Relaxed surfaces of BaSiSSe2 (Pnma)

Miller indices refer to the conventional cell with roughly a = 5.9 Å, b = 14.4 Å, c = 6.4 Å. A slab's termination, or an adsorbate's site, needn't be the most stable one. Unless it was free, the lattice is the bulk crystal's, which may come from another functional.

A (011) slab (16 Ba, 16 S, 32 Se and 16 Si atoms), relaxed in r2SCAN with the first 28 atoms held:
80
Lattice="11.9623 0 0 0 15.626 0 0 0 27.514" pbc="T T F"
Si 3.648 5.599 11.652
Si 9.629 5.599 11.652
Si 5.324 13.412 11.652
Si 11.305 13.412 11.652
S 5.856 5.692 11.857
S 11.837 5.692 11.857
S 3.116 13.505 11.857
S 9.097 13.505 11.857
Se 3.031 4.119 13.214
Se 9.012 4.119 13.214
Se 5.94 11.932 13.214
Se 11.922 11.932 13.214
Ba 0 2.642 13.757
Ba 5.981 2.642 13.757
Ba 2.991 10.455 13.757
Ba 8.972 10.455 13.757
Se 2.95 1.165 14.3
Se 8.931 1.165 14.3
Se 0.041 8.978 14.3
Se 6.022 8.978 14.3
S 2.865 7.405 15.657
S 8.846 7.405 15.657
S 0.125 15.218 15.657
S 6.107 15.218 15.657
Si 0.658 7.498 15.862
Si 6.639 7.498 15.862
Si 2.333 15.311 15.862
Si 8.314 15.311 15.862
Ba 3.078 7.484 8.286
Ba 11.875 15.297 8.286
Se 0.075 6.495 8.396
Se 6.088 6.555 8.439
Se 2.916 14.308 8.396
Se 8.865 14.368 8.439
Se 0.041 2.762 9.816
S 2.845 4.725 9.819
S 8.828 4.751 9.835
Se 2.949 10.575 9.816
S 0.146 12.538 9.819
S 6.125 12.564 9.835
Se 5.981 2.813 9.856
Si 0.612 4.959 9.924
Si 6.618 4.965 9.941
Se 8.972 10.625 9.856
Si 2.378 12.772 9.924
Si 8.335 12.778 9.941
Ba 3.109 1.212 10.848
Ba 8.766 1.281 10.823
Ba 11.844 9.025 10.848
Ba 6.187 9.094 10.823
Se 3.05 7.774 11.534
Se 11.903 15.587 11.534
Se 9.019 7.748 11.758
Se 5.934 15.561 11.758
Se 0.064 5.346 15.766
Se 2.926 13.159 15.766
Se 6.039 5.32 15.967
Se 8.913 13.133 15.967
Ba 9.162 4.111 16.64
Ba 5.791 11.924 16.64
Ba 2.882 3.97 16.705
Ba 0.108 11.783 16.705
Si 5.336 0.311 17.593
Si 11.356 0.336 17.57
Se 11.922 2.498 17.637
Si 3.597 8.149 17.57
Si 9.617 8.124 17.593
Se 3.031 10.311 17.637
S 3.139 0.543 17.682
S 9.107 0.542 17.696
Se 5.957 2.506 17.717
S 5.846 8.355 17.696
S 11.814 8.356 17.682
Se 8.995 10.319 17.717
Se 3.063 6.594 19.092
Se 9.071 6.56 19.101
Se 5.882 14.373 19.101
Se 11.889 14.407 19.092
Ba 6.04 5.596 19.218
Ba 8.913 13.409 19.218

A (001) slab (8 Ba, 8 S, 16 Se and 8 Si atoms), relaxed in r2SCAN:
40
Lattice="5.9811 0 0 0 14.2438 0 0 0 26.8433" pbc="T T F"
S 5.894 3.561 7.883
Se 2.901 8.691 8.41
Se 2.901 12.674 8.41
Si 3.987 3.561 8.516
Ba 5.971 0.128 8.661
Ba 5.971 6.994 8.661
Se 3.029 1.617 8.791
Se 3.029 5.505 8.791
S 0.1 10.683 9.034
Si 2.325 10.683 9.248
Si 5.295 10.683 11.054
S 3.099 10.683 11.301
Se 0.016 1.561 11.716
Se 0.016 5.561 11.716
Ba 2.963 7.187 11.807
Ba 2.963 14.179 11.807
Se 5.922 8.699 11.892
Se 5.922 12.667 11.892
S 2.842 3.561 12.301
Si 0.638 3.561 12.515
Si 3.628 3.561 14.329
S 5.833 3.561 14.542
Ba 5.953 7.187 15.037
Se 2.931 8.699 14.951
Se 2.931 12.667 14.951
Ba 5.953 14.179 15.037
Se 3.007 1.561 15.127
Se 3.007 5.561 15.127
S 0.108 10.683 15.542
Si 2.305 10.683 15.79
Si 5.316 10.683 17.596
S 3.091 10.683 17.809
Se 0.038 1.617 18.052
Se 0.038 5.505 18.052
Ba 2.98 0.128 18.182
Ba 2.98 6.994 18.182
Si 0.996 3.561 18.327
Se 5.892 8.691 18.433
Se 5.892 12.674 18.433
S 2.903 3.561 18.96

A (011) slab (8 Ba, 8 S, 16 Se and 8 Si atoms), relaxed in r2SCAN with the first 14 atoms held:
40
Lattice="5.9811 0 0 0 15.626 0 0 0 26.9706" pbc="T T F"
Se 3.031 7.749 11.576
Se 5.94 15.562 11.576
Si 3.648 5.599 11.652
Si 5.324 13.412 11.652
S 5.856 5.692 11.857
S 3.116 13.505 11.857
Se 3.031 4.119 13.214
Se 5.94 11.932 13.214
Ba 0 2.642 13.757
Ba 2.991 10.455 13.757
Se 2.95 1.165 14.3
Se 0.041 8.978 14.3
S 2.865 7.405 15.657
S 0.125 15.218 15.657
Se 0.067 6.561 8.34
Se 2.923 14.374 8.34
Ba 3.044 7.627 8.415
Ba 5.928 15.44 8.415
Se 5.931 2.817 9.694
Se 3.041 10.63 9.694
S 2.806 4.798 9.758
S 0.185 12.611 9.758
Si 0.587 4.975 9.938
Si 2.404 12.788 9.938
Ba 2.954 1.364 11.213
Ba 0.036 9.177 11.213
Se 0.01 5.361 15.623
Se 2.981 13.174 15.623
Si 0.684 7.458 15.882
Si 2.307 15.271 15.882
Ba 2.948 4.332 17.182
Ba 0.043 12.145 17.182
Se 5.838 2.621 17.293
Se 3.134 10.434 17.293
Si 5.311 0.436 17.556
Si 3.661 8.249 17.556
S 3.081 0.505 17.665
S 5.891 8.318 17.665
Se 3.014 6.932 19.175
Se 5.958 14.745 19.175

A (101) slab (12 Ba, 12 S, 24 Se and 12 Si atoms), relaxed in r2SCAN:
60
Lattice="8.7783 0 0 0 14.2438 0 0 0 29.0268" pbc="T T F"
Se 1.91 8.71 8.126
Se 6.21 8.772 8.099
Se 6.21 12.594 8.099
Se 1.91 12.655 8.126
Si 5.487 10.683 8.782
Si 1.983 10.683 9.137
S 7.615 3.561 9.436
Ba 8.5 7.271 10.162
Ba 8.5 14.095 10.162
Ba 4.126 7.312 10.263
S 3.962 10.683 10.275
Ba 4.126 14.054 10.263
S 4.239 3.561 10.381
S 0.221 10.683 10.542
Si 6.372 3.561 11.061
Se 1.905 1.555 12.053
Si 2.916 3.561 12.109
Se 1.905 5.567 12.053
Se 6.454 1.574 12.205
Se 6.454 5.547 12.205
Se 6.414 8.705 12.41
Se 6.414 12.66 12.41
Si 1.127 10.683 12.51
Se 2.132 8.683 12.575
Se 2.132 12.683 12.575
Si 6.574 10.683 13.463
S 3.852 3.561 14.104
S 8.59 10.683 14.282
Ba 0 0 14.513
Ba 4.389 0 14.513
Ba 0 7.122 14.513
Ba 4.389 7.122 14.513
S 0.189 3.561 14.745
S 4.927 10.683 14.923
Si 2.204 3.561 15.564
Se 6.646 1.561 16.452
Si 7.651 3.561 16.517
Se 6.646 5.561 16.452
Se 2.364 1.584 16.617
Se 2.364 5.538 16.617
Se 2.324 8.696 16.822
Se 2.324 12.669 16.822
Si 5.862 10.683 16.918
Se 6.874 8.677 16.973
Se 6.874 12.689 16.973
Si 2.406 10.683 17.966
S 8.558 3.561 18.484
S 4.539 10.683 18.646
Ba 4.652 0.19 18.763
S 4.816 3.561 18.752
Ba 4.652 6.932 18.763
Ba 0.278 0.149 18.864
Ba 0.278 6.973 18.864
S 1.164 10.683 19.591
Si 6.795 3.561 19.89
Si 3.291 3.561 20.244
Se 2.568 1.65 20.927
Se 6.869 1.589 20.901
Se 2.568 5.472 20.927
Se 6.869 5.533 20.901

A (100) slab (8 Ba, 8 S, 16 Se and 8 Si atoms), relaxed in r2SCAN:
40
Lattice="6.4253 0 0 0 14.2438 0 0 0 26.0869" pbc="T T F"
Se 6.26 1.562 8.164
Se 6.26 5.56 8.164
Si 0.601 3.561 8.375
Ba 3.229 7.588 8.591
Se 0.033 8.726 8.563
S 3.563 10.683 8.612
Se 0.033 12.639 8.563
Ba 3.229 13.778 8.591
S 2.703 3.561 8.682
Si 5.558 10.683 9.222
Si 2.655 3.561 10.883
Se 3.431 1.528 11.418
Se 3.431 5.594 11.418
Ba 0.026 7.232 11.515
S 5.972 10.683 11.468
Ba 0.026 14.133 11.515
S 0.599 3.561 11.603
Se 3.127 8.679 11.708
Se 3.127 12.686 11.708
Si 3.973 10.683 12.262
Si 0.76 3.561 13.825
Se 6.34 1.558 14.379
Se 6.34 5.564 14.379
S 3.812 10.683 14.484
Ba 3.239 0.111 14.572
S 2.76 3.561 14.619
Ba 3.239 7.011 14.572
Se 0.218 8.65 14.669
Se 0.218 12.716 14.669
Si 5.867 10.683 15.204
Si 2.345 3.561 16.865
S 5.916 10.683 17.405
Ba 0.016 0.466 17.496
Se 3.246 1.604 17.523
S 0.35 3.561 17.475
Se 3.246 5.517 17.523
Ba 0.016 6.656 17.496
Si 3.813 10.683 17.712
Se 3.048 8.684 17.923
Se 3.048 12.682 17.923
